Relaxed surfaces of CsPt2Ge2 (Fmmm)

Miller indices refer to the conventional cell with roughly a = 5.6 Å, b = 6.6 Å, c = 14.5 Å. A slab's termination, or an adsorbate's site, needn't be the most stable one. Unless it was free, the lattice is the bulk crystal's, which may come from another functional.

A (001) slab (4 Cs, 8 Ge and 8 Pt atoms), relaxed in RPBE:
20
Lattice="5.6801 0 0 0 6.7972 0 0 0 31.357" pbc="T T F"
Cs 0 0 8.655
Ge 0 3.399 10.533
Ge 2.84 0 10.845
Pt 1.417 1.818 11.926
Pt 4.263 1.818 11.926
Pt 1.417 4.979 11.926
Pt 4.263 4.979 11.926
Ge 0 0 13.027
Ge 2.84 3.399 13.281
Cs 2.84 0 15.571
Cs 0 3.399 15.786
Ge 0 0 18.076
Ge 2.84 3.399 18.33
Pt 1.423 1.581 19.431
Pt 4.257 1.581 19.431
Pt 1.423 5.217 19.431
Pt 4.257 5.217 19.431
Ge 0 3.399 20.512
Ge 2.84 0 20.824
Cs 2.84 3.399 22.702

A (001) slab with H added as an adsorbate (8 Cs, 16 Ge, 1 H and 16 Pt atoms), relaxed in RPBE with the first 22 atoms held:
41
Lattice="5.6801 6.7972 0 -5.6801 6.7972 0 0 0 31.357" pbc="T T F"
Cs 0 0 7.405
Cs 0 6.797 7.405
Ge 0 3.399 9.283
Ge 0 10.196 9.283
Ge -2.84 6.797 9.595
Ge 2.84 6.797 9.595
Pt -1.417 1.818 10.676
Pt 1.417 1.818 10.676
Pt -1.417 4.979 10.676
Pt 1.417 4.979 10.676
Pt -1.417 8.615 10.676
Pt 1.417 8.615 10.676
Pt -1.417 11.776 10.676
Pt 1.417 11.776 10.676
Ge 0 0 11.777
Ge 0 6.797 11.777
Ge -2.84 3.399 12.031
Ge 2.84 3.399 12.031
Cs -2.84 6.797 14.321
Cs 2.84 6.797 14.321
Cs 0 3.399 14.536
Cs 0 10.196 14.536
Ge -0.008 6.765 16.849
Ge 0 13.563 16.843
Ge -2.843 10.139 17.094
Ge 2.837 10.19 17.096
Pt 1.386 5.124 18.19
Pt 4.272 5.139 18.188
Pt -4.269 5.179 18.195
Pt -1.432 5.186 18.197
Pt -1.432 8.347 18.195
Pt -4.27 8.354 18.194
Pt 1.387 8.406 18.188
Pt 4.271 8.391 18.186
Ge -0.02 3.363 19.336
Ge 2.821 6.766 19.347
Ge -0.018 10.167 19.335
Ge -2.855 6.768 19.589
H 2.82 6.765 20.956
Cs -2.858 10.141 21.481
Cs 2.822 10.214 21.483

A (001) slab with H added as an adsorbate (8 Cs, 16 Ge, 1 H and 16 Pt atoms), relaxed in RPBE with the first 22 atoms held:
41
Lattice="5.6801 6.7972 0 -5.6801 6.7972 0 0 0 31.357" pbc="T T F"
Cs 0 0 7.405
Cs 0 6.797 7.405
Ge 0 3.399 9.283
Ge 0 10.196 9.283
Ge -2.84 6.797 9.595
Ge 2.84 6.797 9.595
Pt -1.417 1.818 10.676
Pt 1.417 1.818 10.676
Pt -1.417 4.979 10.676
Pt 1.417 4.979 10.676
Pt -1.417 8.615 10.676
Pt 1.417 8.615 10.676
Pt -1.417 11.776 10.676
Pt 1.417 11.776 10.676
Ge 0 0 11.777
Ge 0 6.797 11.777
Ge -2.84 3.399 12.031
Ge 2.84 3.399 12.031
Cs -2.84 6.797 14.321
Cs 2.84 6.797 14.321
Cs 0 3.399 14.536
Cs 0 10.196 14.536
Ge 0 6.632 16.76
Ge 0 0.196 16.901
Ge -2.708 10.261 17.094
Ge 2.708 10.261 17.094
Pt -1.424 8.279 18.035
Pt 1.424 8.279 18.035
Pt -1.437 1.782 18.226
Pt 1.437 1.782 18.226
Pt -1.462 5.19 18.243
Pt 1.462 5.19 18.243
Pt -4.278 5.339 18.283
Pt 4.278 5.339 18.283
Ge 0 10.027 19.143
H 0 12.553 19.268
Ge 0 3.493 19.451
Ge -2.813 6.916 19.612
Ge 2.813 6.916 19.612
Cs -2.738 10.278 21.483
Cs 2.738 10.278 21.483

A (001) slab with H added as an adsorbate (8 Cs, 16 Ge, 1 H and 16 Pt atoms), relaxed in RPBE with the first 22 atoms held:
41
Lattice="5.6801 6.7972 0 -5.6801 6.7972 0 0 0 31.357" pbc="T T F"
Cs 0 0 7.405
Cs 0 6.797 7.405
Ge 0 3.399 9.283
Ge 0 10.196 9.283
Ge -2.84 6.797 9.595
Ge 2.84 6.797 9.595
Pt -1.417 1.818 10.676
Pt 1.417 1.818 10.676
Pt -1.417 4.979 10.676
Pt 1.417 4.979 10.676
Pt -1.417 8.615 10.676
Pt 1.417 8.615 10.676
Pt -1.417 11.776 10.676
Pt 1.417 11.776 10.676
Ge 0 0 11.777
Ge 0 6.797 11.777
Ge -2.84 3.399 12.031
Ge 2.84 3.399 12.031
Cs -2.84 6.797 14.321
Cs 2.84 6.797 14.321
Cs 0 3.399 14.536
Cs 0 10.196 14.536
Ge 0 6.894 16.811
Ge 0 13.5 16.811
Ge -2.792 3.398 17.2
Ge 2.793 3.398 17.199
Pt -4.25 5.221 18.236
Pt 4.25 5.221 18.237
Pt -1.434 5.338 18.183
Pt 1.434 5.336 18.182
Pt -4.246 8.259 18.184
Pt 4.246 8.258 18.185
Pt -1.43 8.375 18.238
Pt 1.43 8.375 18.238
Ge -0.001 3.399 18.862
Ge 0 10.197 19.323
Ge -2.841 6.797 19.684
Ge 2.839 6.797 19.684
H -0.002 3.4 20.483
Cs -2.787 3.4 21.444
Cs 2.786 3.4 21.443

A (001) slab with CO added as an adsorbate (1 C, 8 Cs, 16 Ge, 1 O and 16 Pt atoms), relaxed in RPBE with the first 22 atoms held:
42
Lattice="5.6801 6.7972 0 -5.6801 6.7972 0 0 0 31.357" pbc="T T F"
Cs 0 0 7.405
Cs 0 6.797 7.405
Ge 0 3.399 9.283
Ge 0 10.196 9.283
Ge -2.84 6.797 9.595
Ge 2.84 6.797 9.595
Pt -1.417 1.818 10.676
Pt 1.417 1.818 10.676
Pt -1.417 4.979 10.676
Pt 1.417 4.979 10.676
Pt -1.417 8.615 10.676
Pt 1.417 8.615 10.676
Pt -1.417 11.776 10.676
Pt 1.417 11.776 10.676
Ge 0 0 11.777
Ge 0 6.797 11.777
Ge -2.84 3.399 12.031
Ge 2.84 3.399 12.031
Cs -2.84 6.797 14.321
Cs 2.84 6.797 14.321
Cs 0 3.399 14.536
Cs 0 10.196 14.536
Ge 0.001 0.012 16.828
Ge -0.001 6.81 16.828
Ge -2.84 3.414 17.069
Ge 2.84 3.411 17.081
Pt -4.257 5.224 18.186
Pt -1.423 5.224 18.186
Pt 1.424 5.23 18.187
Pt 4.256 5.23 18.187
Pt -4.256 8.39 18.187
Pt -1.424 8.39 18.187
Pt 1.423 8.399 18.181
Pt 4.257 8.399 18.181
Ge 0.008 3.411 19.277
Ge -0.008 10.209 19.277
Ge -2.84 6.807 19.583
Ge 2.84 6.817 19.578
Cs -2.84 3.408 21.513
Cs 2.84 3.43 21.569
C 2.84 4.526 25.15
O 2.84 4.984 26.206

A (001) slab with CO added as an adsorbate (1 C, 8 Cs, 16 Ge, 1 O and 16 Pt atoms), relaxed in RPBE with the first 22 atoms held:
42
Lattice="5.6801 6.7972 0 -5.6801 6.7972 0 0 0 31.357" pbc="T T F"
Cs 0 0 7.405
Cs 0 6.797 7.405
Ge 0 3.399 9.283
Ge 0 10.196 9.283
Ge -2.84 6.797 9.595
Ge 2.84 6.797 9.595
Pt -1.417 1.818 10.676
Pt 1.417 1.818 10.676
Pt -1.417 4.979 10.676
Pt 1.417 4.979 10.676
Pt -1.417 8.615 10.676
Pt 1.417 8.615 10.676
Pt -1.417 11.776 10.676
Pt 1.417 11.776 10.676
Ge 0 0 11.777
Ge 0 6.797 11.777
Ge -2.84 3.399 12.031
Ge 2.84 3.399 12.031
Cs -2.84 6.797 14.321
Cs 2.84 6.797 14.321
Cs 0 3.399 14.536
Cs 0 10.196 14.536
Ge -0.005 0.008 16.818
Ge 0.003 6.802 16.818
Ge -2.837 3.397 17.083
Ge 2.843 3.408 17.076
Pt -4.256 5.225 18.172
Pt -1.424 5.224 18.175
Pt 1.42 5.218 18.184
Pt 4.257 5.225 18.186
Pt -4.258 8.386 18.175
Pt -1.423 8.383 18.174
Pt 1.421 8.38 18.187
Pt 4.256 8.377 18.194
Ge -0.002 3.403 19.27
Ge 0.002 10.203 19.264
Ge -2.843 6.806 19.57
Ge 2.831 6.796 19.58
Cs -2.834 3.451 21.496
Cs -2.82 10.186 21.519
C 1.751 6.465 22.843
O 1.385 7.485 23.245

A (001) slab (8 Cs, 16 Ge and 16 Pt atoms), relaxed in RPBE with the first 22 atoms held:
40
Lattice="5.6801 6.7972 0 -5.6801 6.7972 0 0 0 31.357" pbc="T T F"
Cs 0 0 7.405
Cs 0 6.797 7.405
Ge 0 3.399 9.283
Ge 0 10.196 9.283
Ge -2.84 6.797 9.595
Ge 2.84 6.797 9.595
Pt -1.417 1.818 10.676
Pt 1.417 1.818 10.676
Pt -1.417 4.979 10.676
Pt 1.417 4.979 10.676
Pt -1.417 8.615 10.676
Pt 1.417 8.615 10.676
Pt -1.417 11.776 10.676
Pt 1.417 11.776 10.676
Ge 0 0 11.777
Ge 0 6.797 11.777
Ge -2.84 3.399 12.031
Ge 2.84 3.399 12.031
Cs -2.84 6.797 14.321
Cs 2.84 6.797 14.321
Cs 0 3.399 14.536
Cs 0 10.196 14.536
Ge 0 6.794 16.818
Ge 0 13.593 16.818
Ge -2.84 10.193 17.087
Ge 2.839 10.193 17.088
Pt -4.257 5.223 18.184
Pt -1.425 5.222 18.184
Pt 1.423 5.221 18.184
Pt 4.256 5.222 18.183
Pt -4.257 8.368 18.185
Pt -1.424 8.367 18.184
Pt 1.423 8.367 18.184
Pt 4.256 8.368 18.184
Ge -0.001 3.396 19.26
Ge 0 10.193 19.258
Ge -2.84 6.795 19.591
Ge 2.839 6.795 19.59
Cs -2.841 3.401 21.453
Cs -2.84 10.193 21.453
